Relaxed surfaces of C21Ti28Si2Au12 (P1)

Miller indices refer to the conventional cell with roughly a = 8.2 Å, b = 8.2 Å, c = 13.8 Å, alpha = 90.0°, beta = 90.0°, gamma = 120.0°. A slab's termination, or an adsorbate's site, needn't be the most stable one. Unless it was free, the lattice is the bulk crystal's, which may come from another functional.

A (001) slab with H added as an adsorbate (12 Au, 21 C, 1 H, 2 Si and 28 Ti atoms), relaxed in r2SCAN with the first 42 atoms held:
64
Lattice="8.169 0 0 -4.0806 7.086 0 0 0 26.2233" pbc="T T F"
Au 1.748 0.379 6.168
Au 7 1.393 6.169
Au 4.085 2.407 6.167
Au 1.164 3.418 6.168
Au -1.751 4.427 6.169
Au 3.502 5.442 6.169
Au 0.584 6.456 6.168
Ti -0.005 0.041 8.277
Ti 5.248 1.054 8.275
Ti 2.332 2.067 8.273
Ti -0.587 3.079 8.278
Ti 4.669 4.091 8.278
Ti 1.75 5.104 8.276
Ti -1.169 6.114 8.277
C 3.494 0.718 9.31
C 0.585 1.727 9.313
C 5.831 2.737 9.32
C 2.915 3.755 9.311
C 0.001 4.767 9.315
C -2.918 5.781 9.321
C 2.332 6.789 9.315
Ti 1.746 0.381 10.663
Ti 6.997 1.39 10.665
Ti 4.081 2.404 10.662
Ti 1.17 3.415 10.664
Ti -1.751 4.43 10.668
Ti 3.501 5.441 10.666
Ti 0.58 6.452 10.664
C -0.004 0.039 11.858
C 5.245 1.052 11.857
C 2.333 2.068 11.861
C -0.585 3.078 11.854
C 4.664 4.094 11.859
C 1.749 5.101 11.861
C -1.169 6.118 11.862
Ti 5.829 2.744 13.045
Ti 3.494 0.718 13.052
Ti 0.579 1.728 13.054
Ti 2.921 3.758 13.065
Ti -0.001 4.766 13.053
Ti -2.921 5.778 13.063
Ti 2.334 6.785 13.053
C 1.743 0.385 14.425
C 7.003 1.385 14.351
C 4.092 2.416 14.409
C 1.172 3.423 14.408
C -1.765 4.435 14.408
C 3.499 5.432 14.438
C 0.571 6.441 14.421
Ti -0.029 0.066 15.433
Ti 5.278 1.071 15.413
Ti 2.338 2.076 15.436
Ti -0.607 3.072 15.417
Ti 4.681 4.076 15.499
Ti 1.725 5.101 15.463
Ti -1.163 6.113 15.477
Au 3.672 1.02 17.545
Au 0.703 1.706 17.587
Si 6.244 2.217 17.573
Au 2.827 3.849 17.564
Si -0.96 4.446 17.623
Au -3.008 5.837 17.629
Au 2.451 6.77 17.592
H -0.335 4.696 18.957

A (001) slab with Cl added as an adsorbate (12 Au, 21 C, 1 Cl, 2 Si and 28 Ti atoms), relaxed in r2SCAN with the first 42 atoms held:
64
Lattice="8.169 0 0 -4.0806 7.086 0 0 0 26.2233" pbc="T T F"
Au 1.748 0.379 6.168
Au 7 1.393 6.169
Au 4.085 2.407 6.167
Au 1.164 3.418 6.168
Au -1.751 4.427 6.169
Au 3.502 5.442 6.169
Au 0.584 6.456 6.168
Ti -0.005 0.041 8.277
Ti 5.248 1.054 8.275
Ti 2.332 2.067 8.273
Ti -0.587 3.079 8.278
Ti 4.669 4.091 8.278
Ti 1.75 5.104 8.276
Ti -1.169 6.114 8.277
C 3.494 0.718 9.31
C 0.585 1.727 9.313
C 5.831 2.737 9.32
C 2.915 3.755 9.311
C 0.001 4.767 9.315
C -2.918 5.781 9.321
C 2.332 6.789 9.315
Ti 1.746 0.381 10.663
Ti 6.997 1.39 10.665
Ti 4.081 2.404 10.662
Ti 1.17 3.415 10.664
Ti -1.751 4.43 10.668
Ti 3.501 5.441 10.666
Ti 0.58 6.452 10.664
C -0.004 0.039 11.858
C 5.245 1.052 11.857
C 2.333 2.068 11.861
C -0.585 3.078 11.854
C 4.664 4.094 11.859
C 1.749 5.101 11.861
C -1.169 6.118 11.862
Ti 5.829 2.744 13.045
Ti 3.494 0.718 13.052
Ti 0.579 1.728 13.054
Ti 2.921 3.758 13.065
Ti -0.001 4.766 13.053
Ti -2.921 5.778 13.063
Ti 2.334 6.785 13.053
C 1.744 0.383 14.427
C 7.002 1.387 14.359
C 4.091 2.415 14.407
C 1.174 3.425 14.405
C -1.764 4.435 14.408
C 3.497 5.434 14.432
C 0.572 6.442 14.421
Ti -0.029 0.064 15.436
Ti 5.272 1.072 15.417
Ti 2.336 2.074 15.437
Ti -0.602 3.077 15.418
Ti 4.674 4.073 15.494
Ti 1.733 5.101 15.459
Ti -1.161 6.108 15.477
Au 3.634 0.964 17.533
Au 0.684 1.715 17.574
Si 6.184 2.255 17.585
Au 2.84 3.846 17.556
Si -1.029 4.432 17.628
Au -3.035 5.836 17.637
Au 2.442 6.794 17.583
Cl -0.042 4.857 19.448

A (001) slab (12 Au, 21 C, 2 Si and 28 Ti atoms), relaxed in HSE06+D4 with the first 42 atoms held:
63
Lattice="8.169 0 0 -4.0806 7.086 0 0 0 26.2233" pbc="T T F"
Au 1.748 0.379 6.168
Au 7 1.393 6.169
Au 4.085 2.407 6.167
Au 1.164 3.418 6.168
Au -1.751 4.427 6.169
Au 3.502 5.442 6.169
Au 0.584 6.456 6.168
Ti -0.005 0.041 8.277
Ti 5.248 1.054 8.275
Ti 2.332 2.067 8.273
Ti -0.587 3.079 8.278
Ti 4.669 4.091 8.278
Ti 1.75 5.104 8.276
Ti -1.169 6.114 8.277
C 3.494 0.718 9.31
C 0.585 1.727 9.313
C 5.831 2.737 9.32
C 2.915 3.755 9.311
C 0.001 4.767 9.315
C -2.918 5.781 9.321
C 2.332 6.789 9.315
Ti 1.746 0.381 10.663
Ti 6.997 1.39 10.665
Ti 4.081 2.404 10.662
Ti 1.17 3.415 10.664
Ti -1.751 4.43 10.668
Ti 3.501 5.441 10.666
Ti 0.58 6.452 10.664
C -0.004 0.039 11.858
C 5.245 1.052 11.857
C 2.333 2.068 11.861
C -0.585 3.078 11.854
C 4.664 4.094 11.859
C 1.749 5.101 11.861
C -1.169 6.118 11.862
Ti 5.829 2.744 13.045
Ti 3.494 0.718 13.052
Ti 0.579 1.728 13.054
Ti 2.921 3.758 13.065
Ti -0.001 4.766 13.053
Ti -2.921 5.778 13.063
Ti 2.334 6.785 13.053
C 7.003 1.38 14.333
C -1.767 4.439 14.334
C 1.747 0.387 14.406
C 4.088 2.421 14.392
C 1.174 3.428 14.39
C 3.504 5.431 14.421
C 0.576 6.438 14.401
Ti -0.025 0.061 15.409
Ti 5.276 1.063 15.377
Ti 2.341 2.075 15.409
Ti -0.635 3.091 15.365
Ti 1.733 5.098 15.435
Ti -1.159 6.087 15.432
Ti 4.715 4.082 15.466
Au 3.647 0.987 17.507
Au 0.607 1.864 17.545
Si 6.105 2.31 17.495
Au 2.88 3.898 17.508
Si -1.006 4.44 17.525
Au 2.467 6.847 17.536
Au -2.82 6.095 17.614
